Relaxed point defects in Cd2AgAlTe4 (I-42m)

Each is one defect in a periodic cell, named by the atoms that it adds and removes. Nearby atoms may have rearranged, and its site needn't be the most stable one. Unless it was free, the lattice is the bulk crystal's, which may come from another functional.

Cd in place of one Te atom (Ag6Al6Cd13Te23, charge -2), relaxed in r2SCAN:
48
Lattice="-9.7067 3.2356 -6.2937 -3.2356 9.7067 6.2937 3.2356 9.7067 -6.2937" pbc="T T T"
Cd -6.439 9.842 -9.539
Te -1.739 11.496 -8.026
Te -4.898 8.057 -7.897
Te -8.036 11.372 -7.752
Te -7.933 17.772 -7.845
Cd -5.259 14.542 -7.602
Al -6.439 6.568 -6.377
Ag -3.242 9.786 -6.384
Al -0.136 12.799 -6.404
Ag -9.633 16.22 -6.262
Al -6.594 19.354 -6.255
Ag -9.637 22.469 -6.231
Al -6.472 12.898 -6.133
Te -4.895 4.976 -4.973
Te -8.018 8.119 -4.993
Te 1.511 11.377 -4.998
Te -4.897 17.684 -4.99
Te -1.485 8.11 -4.893
Te -4.969 11.24 -4.688
Te -8.155 14.383 -4.685
Te -1.514 14.365 -4.746
Te -7.816 21.042 -4.69
Cd -9.423 6.206 -3.363
Cd -3.205 6.555 -3.315
Cd 0.128 9.761 -3.16
Cd -6.48 16.114 -3.214
Cd -3.38 19.351 -3.209
Cd -6.536 9.567 -3.07
Cd -3.256 12.837 -3.128
Cd 0.005 16.075 -3.068
Cd -9.818 12.893 -3.006
Cd -5.942 4.623 -2.32
Te -1.84 4.762 -1.544
Te -4.673 8.162 -1.45
Te -4.778 14.605 -1.488
Te -1.722 17.72 -1.528
Te -8.214 11.161 -1.435
Te -1.614 11.256 -1.439
Te -11.321 14.675 -1.416
Ag -6.325 6.273 -0.145
Ag -0.146 6.486 -0.139
Ag -6.459 12.853 -0.051
Al -3.171 9.724 0.024
Al -3.234 16.176 -0.028
Te -1.731 8.116 1.528
Te -4.784 11.202 1.498
Te -1.704 14.652 1.479
Cd -3.275 12.966 3.159

Cd in place of one Te atom (Ag6Al6Cd13Te23, charge -1, atomic moments summing to 0.5 μB), relaxed in r2SCAN:
48
Lattice="-9.7067 3.2356 -6.2937 -3.2356 9.7067 6.2937 3.2356 9.7067 -6.2937" pbc="T T T"
Cd -6.42 9.797 -9.564
Te -1.67 11.51 -7.966
Te -4.908 8.046 -7.874
Te -8.086 11.296 -7.782
Te -7.989 17.802 -7.807
Cd -5.227 14.573 -7.527
Al -6.427 6.526 -6.356
Ag -3.255 9.803 -6.395
Al -0.05 12.808 -6.355
Ag -9.68 16.18 -6.272
Al -6.635 12.899 -6.224
Al -6.542 19.361 -6.247
Ag -9.612 22.446 -6.21
Te -4.865 4.946 -4.954
Te -4.885 17.67 -4.985
Te -7.984 8.064 -4.904
Te -1.5 8.113 -4.928
Te 1.569 11.347 -4.897
Te -5.004 11.333 -4.798
Te -1.537 14.38 -4.808
Te -8.186 14.399 -4.687
Te -7.779 21.022 -4.668
Cd -9.597 6.414 -3.258
Cd -3.163 6.536 -3.317
Cd -3.287 12.859 -3.163
Cd -6.49 16.112 -3.203
Cd -3.355 19.353 -3.208
Cd -6.485 9.657 -3.106
Cd 0.062 9.713 -3.146
Cd -0.03 16.096 -3.129
Cd -9.831 12.887 -2.998
Cd -5.953 4.559 -2.359
Te -1.795 4.751 -1.528
Te -4.647 8.193 -1.519
Te -1.653 11.256 -1.478
Te -4.783 14.606 -1.495
Te -1.705 17.724 -1.516
Te -8.202 11.171 -1.447
Te -11.32 14.657 -1.393
Ag -6.299 6.342 -0.229
Ag -0.113 6.414 -0.058
Al -3.17 9.715 0.021
Ag -6.434 12.835 -0.05
Al -3.233 16.172 -0.038
Te -1.712 8.11 1.515
Te -4.771 11.196 1.498
Te -1.711 14.643 1.465
Cd -3.248 12.948 3.156

Cd in place of one Al atom (Ag6Al5Cd13Te24, charge -1), relaxed in r2SCAN:
48
Lattice="-9.7067 3.2356 -6.2937 -3.2356 9.7067 6.2937 3.2356 9.7067 -6.2937" pbc="T T T"
Cd -6.522 9.701 -9.476
Te -8.124 11.303 -7.871
Te -4.826 14.595 -7.865
Te -4.957 8.064 -7.762
Te -1.565 11.402 -7.799
Te -8.002 17.869 -7.781
Al -6.484 6.51 -6.294
Ag -3.222 9.71 -6.299
Ag 3.207 9.688 -6.258
Cd -6.472 12.94 -6.291
Al -0.032 12.928 -6.294
Ag -9.69 16.203 -6.288
Al -6.467 19.409 -6.289
Te -4.905 4.941 -4.884
Te -1.564 7.995 -4.854
Te -8.012 8.072 -4.833
Te 1.516 11.413 -4.809
Te -1.549 14.471 -4.794
Te -4.937 17.859 -4.806
Te -8.006 20.944 -4.812
Te -4.826 11.301 -4.711
Te -8.112 14.583 -4.704
Cd -6.464 3.289 -3.187
Cd -9.669 6.488 -3.181
Cd -3.252 6.473 -3.167
Cd -0.022 9.672 -3.173
Cd -6.429 9.692 -3.111
Cd -3.215 12.893 -3.112
Cd -9.723 12.989 -3.102
Cd -6.52 16.202 -3.11
Cd 0.004 16.173 -3.145
Te -1.737 4.754 -1.493
Te -8.17 11.241 -1.476
Te -4.769 14.642 -1.506
Te -1.699 17.718 -1.477
Te -4.738 8.148 -1.437
Te -1.645 11.24 -1.446
Te -11.296 14.648 -1.422
Ag -6.448 6.482 0.008
Ag -0.056 6.45 -0.05
Al -3.194 9.705 0.015
Ag -6.442 12.928 -0.046
Al -3.249 16.167 -0.009
Te -1.724 14.611 1.445
Te -1.675 8.163 1.507
Te -4.77 11.239 1.472
Cd -6.479 9.706 3.14
Cd -3.24 12.939 3.152

Al in place of one Te atom (Ag6Al7Cd12Te23, charge +3), relaxed in r2SCAN:
48
Lattice="-9.7067 3.2356 -6.2937 -3.2356 9.7067 6.2937 3.2356 9.7067 -6.2937" pbc="T T T"
Cd -6.544 9.807 -9.474
Te -1.644 11.394 -7.917
Te -8.08 17.736 -7.854
Te -5.014 8.146 -7.779
Te -7.764 11.674 -7.736
Al -6.501 6.464 -6.416
Ag -9.533 9.889 -6.408
Ag -3.176 9.661 -6.35
Al -6.407 13.025 -5.864
Te -4.765 5.035 -5.047
Te 1.412 11.342 -4.999
Te -8.046 20.88 -4.983
Te -1.503 8.022 -4.887
Te -7.964 8.062 -4.935
Al -4.605 14.799 -4.919
Te -4.953 11.152 -4.758
Te -1.576 14.288 -4.804
Te -5.043 17.816 -4.826
Te -8.265 14.464 -4.73
Cd -5.999 2.92 -3.831
Cd -10.099 6.859 -3.749
Cd -3.147 6.464 -3.201
Cd -0.046 16.154 -3.17
Cd 0.046 9.657 -3.148
Cd -3.202 12.548 -3.105
Cd -9.887 12.826 -3.086
Cd -6.808 16.216 -3.126
Cd -6.539 9.561 -3.038
Te -4.727 14.662 -1.84
Te -1.694 17.746 -1.575
Te -1.633 4.842 -1.489
Te -4.716 8.108 -1.495
Te -8.185 11.216 -1.51
Te -11.327 14.658 -1.529
Te -1.597 11.144 -1.398
Al -3.257 3.221 -0.242
Al -9.765 9.632 -0.187
Ag -6.378 12.971 -0.236
Al -3.24 16.205 -0.134
Al -3.234 9.667 0.024
Ag -0.106 12.998 0.022
Ag -6.078 6.785 0.445
Te -1.718 8.053 1.428
Te -4.809 11.286 1.369
Te -1.747 14.71 1.426
Cd -6.438 9.734 3.073
Cd -3.275 12.971 3.067
Ag -3.252 9.708 6.197

Al in place of one Te atom (Ag6Al7Cd12Te23, charge +5), relaxed in r2SCAN:
48
Lattice="-9.7067 3.2356 -6.2937 -3.2356 9.7067 6.2937 3.2356 9.7067 -6.2937" pbc="T T T"
Cd -6.472 9.667 -9.688
Te -8.152 11.263 -8.028
Te -1.654 11.383 -7.933
Te -8.072 17.765 -7.893
Te -5.087 8.26 -7.686
Al -6.488 6.462 -6.37
Ag -3.215 9.783 -6.31
Al -6.991 12.355 -6.089
Ag -3.31 16.103 -5.781
Te -4.75 5.061 -5.01
Te 1.514 11.375 -5.034
Te -8.047 20.945 -5.04
Te -1.613 8.005 -4.907
Te -7.855 8.127 -4.878
Te -1.52 14.343 -4.872
Te -7.692 14.559 -4.933
Te -5.057 17.92 -4.905
Te -4.858 11.624 -4.822
Al -4.925 14.408 -4.429
Cd -6.009 2.954 -3.818
Cd -10.038 6.929 -3.767
Cd -0.035 9.737 -3.361
Cd -9.711 12.982 -3.19
Cd -3.233 6.511 -3.105
Cd -6.402 9.614 -2.97
Cd -6.52 16.652 -2.875
Cd -2.714 12.89 -2.789
Te -4.765 14.648 -1.683
Te -8.144 11.283 -1.583
Te -11.228 14.708 -1.613
Te -1.706 17.782 -1.597
Te -1.67 4.804 -1.539
Te -4.888 7.959 -1.29
Te -1.536 10.98 -1.321
Al -3.231 3.161 -0.278
Al -9.793 9.721 -0.27
Ag -6.436 12.931 -0.147
Ag -0.006 12.92 -0.053
Al -3.197 16.286 -0.081
Ag -0.002 6.428 -0.008
Al -3.307 9.586 0.077
Te -1.743 14.616 1.309
Te -4.788 11.297 1.379
Te -1.639 8.126 1.468
Cd -6.442 9.763 3.037
Cd -3.24 6.518 3.125
Cd -3.262 12.99 3.054
Ag -3.197 9.759 6.067

Al in place of one Te atom (Ag6Al7Cd12Te23, charge -3), loosely relaxed in r2SCAN:
48
Lattice="-9.7067 3.2356 -6.2937 -3.2356 9.7067 6.2937 3.2356 9.7067 -6.2937" pbc="T T T"
Cd -6.507 9.779 -9.496
Cd -6.287 15.772 -9.252
Cd -3.627 13.176 -9.201
Te -1.599 11.412 -7.86
Te -4.955 8.023 -7.841
Te -8.049 11.388 -7.772
Te -7.986 17.843 -7.845
Al -4.771 14.703 -7.527
Al -6.312 13.08 -6.48
Al -6.476 6.505 -6.31
Ag -3.257 9.738 -6.333
Al -0.071 12.864 -6.332
Ag -9.637 16.197 -6.309
Al -6.544 19.372 -6.307
Te -5 4.87 -4.888
Te -8.089 7.953 -4.853
Te 1.522 11.412 -4.87
Te -1.581 7.983 -4.849
Te -5.016 11.317 -4.817
Te -8.077 14.398 -4.822
Te -1.524 14.464 -4.805
Te -4.939 17.879 -4.82
Te -7.989 20.966 -4.834
Cd -3.269 12.861 -3.254
Cd -3.332 6.407 -3.227
Cd -6.515 9.595 -3.179
Cd 0.048 9.68 -3.206
Cd -6.54 16.143 -3.245
Cd -9.741 12.932 -3.131
Cd 0 16.126 -3.112
Cd -3.293 19.426 -3.144
Te -4.79 14.61 -1.557
Te -1.764 4.754 -1.512
Te -4.745 8.149 -1.469
Te -8.192 11.189 -1.495
Te -1.647 11.272 -1.518
Te -11.296 14.641 -1.477
Te -1.733 17.698 -1.501
Ag -0.024 6.434 -0.059
Al -3.191 9.717 -0.057
Ag -6.502 12.932 -0.063
Ag -6.45 6.465 -0.022
Al -3.281 16.151 -0.042
Ag -0.032 19.365 0.012
Te -4.787 11.221 1.432
Te -1.725 14.624 1.439
Te -1.724 8.141 1.466
Cd -3.274 12.935 3.128

Al in place of one Te atom (Ag6Al7Cd12Te23, charge +4, atomic moments summing to 0.6 μB), relaxed in r2SCAN:
48
Lattice="-9.7067 3.2356 -6.2937 -3.2356 9.7067 6.2937 3.2356 9.7067 -6.2937" pbc="T T T"
Cd -6.463 9.672 -9.635
Te -8.095 11.315 -7.967
Te -1.628 11.398 -7.866
Te -8.063 17.79 -7.834
Te -5.036 8.178 -7.733
Al -6.498 6.451 -6.387
Ag -3.239 9.748 -6.316
Al -6.953 12.426 -6.008
Ag -3.191 16.185 -5.875
Te -4.771 5.041 -5.013
Te 1.538 11.365 -4.978
Te -8.047 20.968 -4.986
Te -1.589 8.007 -4.912
Te -7.88 8.105 -4.89
Te -7.878 14.544 -4.872
Te -5.015 17.951 -4.876
Te -4.88 11.5 -4.782
Te -1.443 14.372 -4.835
Al -4.853 14.51 -4.639
Cd -5.998 2.952 -3.75
Cd -10.043 6.936 -3.707
Cd -0.036 9.722 -3.317
Cd -9.751 12.962 -3.184
Cd -3.211 6.499 -3.144
Cd -6.414 9.634 -3.015
Cd -6.551 16.502 -3.001
Cd -2.856 12.845 -2.938
Te -4.756 14.64 -1.702
Te -1.662 4.79 -1.552
Te -8.169 11.268 -1.578
Te -11.263 14.692 -1.603
Te -1.705 17.783 -1.575
Te -4.84 8.005 -1.38
Te -1.591 11.037 -1.377
Al -3.201 3.183 -0.206
Al -9.771 9.729 -0.193
Ag -6.436 12.939 -0.178
Al -3.221 16.253 -0.109
Ag 0.003 6.435 -0.033
Al -3.3 9.605 0.045
Ag -0.047 12.915 -0.049
Te -1.734 14.644 1.328
Te -1.66 8.123 1.448
Te -4.801 11.288 1.37
Cd -3.257 12.98 3.026
Cd -6.443 9.779 3.075
Cd -3.221 6.529 3.157
Ag -3.204 9.75 6.116

Al in place of one Te atom (Ag6Al7Cd12Te23, charge -2, atomic moments summing to 0.4 μB), relaxed in r2SCAN:
48
Lattice="-9.7067 3.2356 -6.2937 -3.2356 9.7067 6.2937 3.2356 9.7067 -6.2937" pbc="T T T"
Ag -6.499 12.93 -12.486
Cd -6.461 9.802 -9.469
Cd -3.286 13.196 -9.127
Cd -6.195 16.143 -9.138
Te -4.933 8.036 -7.809
Te -1.481 11.327 -7.82
Te -8.028 11.406 -7.751
Te -8.066 17.929 -7.8
Al -4.882 14.536 -7.655
Al -6.46 6.503 -6.297
Ag -3.24 9.738 -6.306
Al 0.013 12.846 -6.303
Al -6.381 13.037 -6.345
Ag -9.657 16.191 -6.284
Al -6.561 19.432 -6.275
Te -4.925 4.902 -4.893
Te -8.052 8.029 -4.882
Te -1.581 14.449 -4.901
Te -4.962 17.818 -4.888
Te -1.519 8.028 -4.83
Te -4.979 11.336 -4.787
Te -8.087 14.422 -4.773
Te 1.627 11.516 -4.741
Te -7.92 21.045 -4.734
Cd -3.252 6.438 -3.235
Cd -6.506 9.639 -3.163
Cd 0.1 9.733 -3.191
Cd -3.244 12.885 -3.211
Cd -6.522 16.147 -3.188
Cd -0.071 16.139 -3.195
Cd -3.249 19.34 -3.211
Cd -9.76 12.931 -3.099
Te -1.739 4.753 -1.51
Te -4.725 8.162 -1.507
Te -8.191 11.207 -1.478
Te -1.644 11.268 -1.502
Te -4.751 14.633 -1.527
Te -1.681 17.726 -1.471
Te -11.289 14.641 -1.439
Ag -6.497 6.447 -0.178
Ag -0.045 6.466 -0.075
Ag -6.463 12.927 -0.07
Al -3.195 9.723 -0.042
Al -3.235 16.176 -0.017
Te -4.769 11.231 1.445
Te -1.719 8.151 1.468
Te -1.69 14.649 1.477
Cd -3.237 12.94 3.141

Al in place of one Ag atom (Ag5Al7Cd12Te24, charge +2), relaxed in r2SCAN:
48
Lattice="-9.7067 3.2356 -6.2937 -3.2356 9.7067 6.2937 3.2356 9.7067 -6.2937" pbc="T T T"
Cd -6.55 9.691 -9.389
Te -4.996 7.965 -7.775
Te -1.587 11.374 -7.78
Te -8.016 17.843 -7.772
Te -8.018 11.406 -7.736
Te -4.927 14.499 -7.698
Ag -3.301 9.68 -6.315
Ag -9.697 16.146 -6.299
Al -6.5 6.459 -6.217
Al -6.485 12.943 -6.24
Ag -3.221 16.191 -6.248
Te 1.627 11.299 -4.861
Te -8.111 21.042 -4.851
Te -4.913 4.908 -4.835
Te -8.035 8.028 -4.804
Te -1.566 8.027 -4.834
Te -4.93 11.39 -4.809
Te -1.486 14.446 -4.811
Te -8.03 14.496 -4.777
Te -4.971 17.923 -4.802
Cd -9.687 12.867 -3.182
Cd -3.229 12.929 -3.161
Cd -6.468 3.33 -3.103
Cd -9.629 6.469 -3.108
Cd -3.253 6.483 -3.144
Cd -0.03 9.629 -3.112
Cd -6.451 9.704 -3.133
Cd -6.47 16.183 -3.131
Te -1.687 4.782 -1.485
Te -4.787 8.149 -1.464
Te -8.134 11.282 -1.465
Te -1.666 11.257 -1.499
Te -4.692 14.704 -1.502
Te -11.344 14.535 -1.437
Te -1.602 17.802 -1.444
Al -3.235 3.218 -0.073
Al -9.703 9.726 -0.069
Ag -0.003 6.467 -0.013
Al -3.217 9.705 -0.041
Ag -6.41 12.998 -0.05
Al -0.005 19.404 -0.004
Al -3.211 16.185 0.085
Te -1.686 8.163 1.441
Te -4.769 11.257 1.418
Te -1.669 14.597 1.49
Cd -3.15 6.447 3.101
Cd -6.482 9.792 3.091
Cd -3.31 12.944 3.113

Al in place of one Ag atom (Ag5Al7Cd12Te24, charge +1, atomic moments summing to 0.5 μB), relaxed in r2SCAN:
48
Lattice="-9.7067 3.2356 -6.2937 -3.2356 9.7067 6.2937 3.2356 9.7067 -6.2937" pbc="T T T"
Al -6.458 12.949 -12.383
Cd -6.498 9.695 -9.42
Te -4.969 7.976 -7.771
Te -8.01 11.407 -7.769
Te -1.579 11.405 -7.783
Te -4.935 14.489 -7.764
Te -7.997 17.843 -7.772
Al -6.499 6.451 -6.26
Ag -3.269 9.696 -6.323
Al -6.473 12.949 -6.275
Ag -9.691 16.163 -6.296
Te 1.459 11.453 -4.865
Te -4.932 4.91 -4.836
Te -8.034 8.01 -4.822
Te -1.55 8.029 -4.837
Te -4.923 11.398 -4.826
Te -8.021 14.484 -4.79
Te -1.583 14.549 -4.787
Te -4.869 17.828 -4.779
Te -7.952 20.869 -4.849
Cd -9.695 6.454 -3.153
Cd -3.245 6.479 -3.172
Cd -6.458 9.702 -3.163
Cd -9.695 12.881 -3.163
Cd -3.241 12.939 -3.15
Cd -6.488 3.262 -3.149
Cd -0.017 9.679 -3.135
Cd -6.465 16.169 -3.128
Te -1.715 4.794 -1.484
Te -4.776 8.161 -1.496
Te -8.137 11.24 -1.475
Te -1.678 11.262 -1.487
Te -4.725 14.675 -1.467
Te -11.333 14.552 -1.448
Te -1.594 17.81 -1.418
Al -3.334 3.317 -0.027
Ag -6.463 6.484 -0.015
Ag 0 6.461 -0.027
Al -9.612 9.62 -0.021
Al -3.225 9.707 -0.031
Ag -6.448 12.969 -0.037
Al -3.202 16.198 0.049
Te -1.686 8.16 1.445
Te -4.774 11.255 1.438
Te -1.68 14.613 1.488
Cd -3.173 6.472 3.137
Cd -6.46 9.768 3.131
Cd -3.298 12.95 3.134

Al in place of one Cd atom (Ag6Al7Cd11Te24, charge +1), relaxed in r2SCAN:
48
Lattice="-9.7067 3.2356 -6.2937 -3.2356 9.7067 6.2937 3.2356 9.7067 -6.2937" pbc="T T T"
Ag -6.458 12.946 -12.538
Cd -6.468 9.678 -9.442
Al -6.474 16.171 -9.439
Te -5.026 14.553 -7.891
Te -7.918 17.785 -7.888
Te -4.973 8.01 -7.707
Te -8.019 11.356 -7.749
Te -1.517 11.408 -7.733
Al -6.501 6.413 -6.269
Ag -9.711 9.665 -6.268
Ag -3.235 9.707 -6.294
Al -6.533 12.967 -6.298
Te -4.963 11.416 -4.857
Te -4.905 4.927 -4.81
Te -1.502 8.041 -4.827
Te -8.031 14.513 -4.803
Te -1.585 14.494 -4.841
Te -4.92 17.838 -4.795
Te -7.994 20.905 -4.826
Te -8.105 7.913 -4.701
Te 1.626 11.488 -4.707
Cd -6.435 3.213 -3.177
Cd -3.206 6.503 -3.161
Cd -9.725 12.943 -3.155
Cd -3.27 12.936 -3.155
Cd -6.48 9.729 -3.132
Cd 0.011 9.69 -3.096
Cd -6.496 16.19 -3.096
Te -1.67 4.783 -1.497
Te -4.78 8.167 -1.498
Te -8.167 11.264 -1.477
Te -1.705 11.255 -1.493
Te -11.278 14.617 -1.474
Te -4.772 14.645 -1.47
Te -1.649 17.733 -1.453
Ag -6.501 6.477 -0.06
Ag 0.022 12.93 -0.06
Al -3.212 3.289 0.012
Al -9.65 9.674 -0.006
Al -3.239 9.707 -0.004
Ag -6.454 12.94 -0.008
Al -3.208 16.179 0
Te -1.655 14.615 1.443
Te -1.69 8.154 1.463
Te -4.779 11.243 1.475
Cd -3.258 6.473 3.107
Cd -3.217 12.939 3.115
Cd -6.456 9.704 3.157

Cd in place of one Ag atom (Ag11Al12Cd25Te48, charge +1), relaxed in r2SCAN:
96
Lattice="-9.7067 -9.7067 -6.2937 9.7067 -9.7067 -6.2937 6.4711 -6.4711 12.5875" pbc="T T T"
Cd 0.039 -16.148 -9.407
Te 1.539 -17.866 -7.753
Te -1.551 -14.489 -7.768
Te 4.936 -14.475 -7.766
Ag 3.239 -16.166 -6.281
Al 6.456 -12.956 -6.253
Al -0.002 -12.943 -6.289
Te 4.928 -17.868 -4.817
Te 1.54 -14.484 -4.81
Te 8.022 -14.495 -4.816
Te -7.993 -11.418 -4.777
Te -1.545 -11.397 -4.817
Te 4.913 -11.394 -4.816
Te -4.918 -8.02 -4.815
Te 1.542 -8.016 -4.815
Te 7.992 -7.997 -4.779
Cd 3.225 -19.404 -3.155
Cd -3.231 -12.938 -3.151
Cd 3.237 -6.483 -3.157
Cd -0.007 -16.177 -3.145
Cd 6.462 -16.184 -3.131
Cd 9.661 -12.966 -3.107
Cd 3.22 -12.948 -3.13
Cd -6.444 -9.659 -3.106
Cd 0 -9.707 -3.146
Cd 6.433 -9.746 -3.107
Cd -3.221 -6.466 -3.136
Te 4.784 -21.101 -1.478
Te 1.687 -17.719 -1.478
Te 8.165 -17.722 -1.472
Te -1.695 -14.631 -1.479
Te 4.772 -14.635 -1.471
Te -4.776 -11.248 -1.481
Te 1.684 -11.247 -1.472
Te 8.156 -11.248 -1.457
Te -1.689 -8.166 -1.473
Te 4.774 -8.16 -1.472
Te 1.69 -4.783 -1.475
Ag 6.466 -19.404 -0.001
Al 3.231 -16.182 0.004
Al 9.704 -16.176 0.003
Ag -6.477 -12.93 -0.014
Ag -0.002 -12.944 -0.004
Ag 6.455 -12.946 0.012
Al -3.233 -9.706 0.005
Al 3.229 -9.711 0.006
Al 9.698 -9.703 0.022
Ag 0.005 -6.479 -0.001
Ag 6.464 -6.468 0.001
Al 3.255 -3.253 -0.03
Cd -0.005 -0.009 0
Te 8.157 -21.096 1.476
Te 4.777 -17.722 1.48
Te 11.254 -17.728 1.475
Te -4.78 -14.63 1.459
Te 1.686 -14.63 1.478
Te 8.155 -14.639 1.476
Te -1.686 -11.255 1.48
Te 4.771 -11.251 1.487
Te 11.248 -11.255 1.479
Te 1.688 -8.165 1.482
Te 8.149 -8.16 1.482
Te 4.771 -4.771 1.483
Cd 3.246 -19.42 3.14
Cd 0.032 -16.22 3.111
Cd 6.465 -16.178 3.148
Cd 12.913 -16.132 3.106
Cd -3.273 -12.917 3.113
Cd 9.691 -12.939 3.139
Cd -0.002 -9.705 3.149
Cd 6.462 -9.708 3.148
Cd 3.23 -6.473 3.145
Cd 9.707 -19.398 3.162
Cd 3.235 -12.947 3.153
Te 1.551 -17.868 4.82
Te 8.006 -17.868 4.819
Te -1.523 -14.469 4.785
Te 4.927 -14.485 4.818
Te 11.391 -14.491 4.817
Te 1.533 -11.408 4.815
Te 8.008 -11.401 4.814
Te 4.921 -8.012 4.813
Te 1.544 -4.925 4.816
Ag 3.247 -16.177 6.292
Ag 9.695 -16.177 6.289
Al 0.017 -12.925 6.33
Al 6.471 -12.945 6.292
Al 12.927 -12.927 6.257
Ag 3.236 -9.709 6.283
Ag 9.712 -9.719 6.277
Al 6.47 -6.472 6.275
Te 4.922 -11.396 7.767
Te 11.405 -11.408 7.769
Te 8.018 -8.017 7.754
Cd 6.516 -9.737 9.402
Te 4.756 -8.187 11.066

One Ag vacancy (Ag11Al12Cd24Te48, charge -1), relaxed in r2SCAN:
95
Lattice="-9.7067 -9.7067 -6.2937 9.7067 -9.7067 -6.2937 6.4711 -6.4711 12.5875" pbc="T T T"
Te -1.613 -17.792 -11.255
Cd -0.056 -16.227 -9.515
Te 1.537 -17.871 -7.802
Te -1.531 -14.497 -7.792
Te 4.922 -14.488 -7.77
Al 0.005 -19.416 -6.321
Ag -3.229 -16.182 -6.307
Ag 3.222 -16.192 -6.314
Al -0.003 -12.949 -6.304
Al 6.488 -12.929 -6.329
Ag 3.25 -9.707 -6.29
Al -6.483 -12.928 -6.247
Te -8.084 -11.325 -4.956
Te 1.543 -20.951 -4.822
Te -1.535 -17.873 -4.825
Te 4.924 -17.869 -4.817
Te 1.543 -14.488 -4.819
Te 8.01 -14.482 -4.813
Te -1.544 -11.404 -4.819
Te 4.94 -11.404 -4.815
Te -4.938 -8.012 -4.813
Te 1.55 -8.011 -4.809
Cd 3.246 -12.936 -3.159
Cd 9.767 -12.889 -3.221
Cd -6.525 -9.767 -3.211
Cd 6.533 -9.645 -3.222
Cd -3.249 -6.474 -3.154
Cd 3.24 -19.421 -3.138
Cd -0.002 -16.177 -3.143
Cd 6.477 -16.172 -3.147
Cd -3.239 -12.945 -3.135
Cd -0.002 -9.706 -3.144
Cd 3.237 -6.455 -3.131
Te 4.772 -21.109 -1.472
Te 1.69 -17.719 -1.469
Te 8.171 -17.718 -1.47
Te -1.692 -14.639 -1.462
Te 4.771 -14.636 -1.47
Te 1.695 -11.254 -1.474
Te -4.796 -11.247 -1.484
Te 8.171 -11.246 -1.511
Te -1.698 -8.167 -1.472
Te 4.795 -8.177 -1.499
Te 1.7 -4.769 -1.467
Al 3.252 -22.661 0.045
Ag -0.014 -19.391 0.027
Ag 6.47 -19.419 0.002
Al -3.234 -16.176 0.036
Al 3.227 -16.173 0.016
Al 9.721 -16.169 0.003
Ag 0.004 -12.941 0.015
Ag 6.487 -12.928 -0.022
Al -3.243 -9.718 0.002
Al 3.248 -9.703 -0.009
Ag 0 -6.463 -0.003
Te 1.687 -21.095 1.483
Te 8.17 -21.11 1.475
Te 4.782 -17.716 1.484
Te 11.265 -17.701 1.498
Te 1.679 -14.642 1.503
Te 8.167 -14.622 1.474
Te -1.707 -11.263 1.494
Te 4.789 -11.248 1.475
Te 1.702 -8.161 1.473
Te 4.791 -4.792 1.484
Cd 9.708 -19.42 3.134
Cd 3.234 -12.934 3.148
Cd 0.002 -9.709 3.142
Cd 3.225 -19.404 3.161
Cd 6.476 -16.166 3.15
Cd 12.999 -16.234 3.23
Cd -0.057 -16.119 3.228
Cd -3.18 -12.994 3.224
Cd 9.72 -12.94 3.161
Cd 6.478 -9.698 3.152
Cd 3.239 -6.468 3.163
Te 1.534 -17.873 4.825
Te 8.017 -17.869 4.817
Te 4.932 -14.474 4.827
Te 11.408 -14.477 4.825
Te 1.552 -11.387 4.822
Te 8.016 -11.391 4.829
Te 4.937 -8.011 4.833
Te 1.535 -4.91 4.806
Te -1.619 -14.557 4.964
Ag 3.224 -16.174 6.294
Al -0.016 -12.959 6.257
Al 6.471 -12.929 6.314
Ag 3.244 -9.703 6.315
Ag 3.245 -3.251 6.309
Te 4.943 -11.383 7.805
Te 8.008 -8.01 7.813
Te 4.929 -4.93 7.807
Cd 6.414 -9.647 9.533
Te 4.853 -8.084 11.268
